Relaxed point defects in Y4Ni2ZnSn (I4/mcm)

Each is one defect in a periodic cell, named by the atoms that it adds and removes. Nearby atoms may have rearranged, and its site needn't be the most stable one. Unless it was free, the lattice is the bulk crystal's, which may come from another functional.

One interstitial H atom (HNi4Sn2Y8Zn2, net moment 0.9 μB), relaxed in r2SCAN with the lattice free:
17
Lattice="-7.2646 0.0543 -0.0172 -7.2104 -7.2103 0 18.0429 18.0089 7.1624" pbc="T T T"
Ni -6.364 -4.498 0.03
Y -5.948 -2.298 1.721
Y -2.286 -1.366 1.703
Y -4.925 1.272 1.748
Y -1.354 2.296 1.721
H 0.804 2.754 1.699
Sn -3.65 3.642 3.546
Sn -0.084 7.208 3.546
Y 4.856 8.493 5.38
Y 8.524 9.455 5.363
Y 5.835 12.144 5.379
Y 9.486 13.123 5.38
Zn 10.813 10.781 7.123
Ni 8.04 11.613 7.115
Zn 14.409 14.376 7.123
Ni 9.905 15.284 7.092
Ni 13.576 17.15 7.115
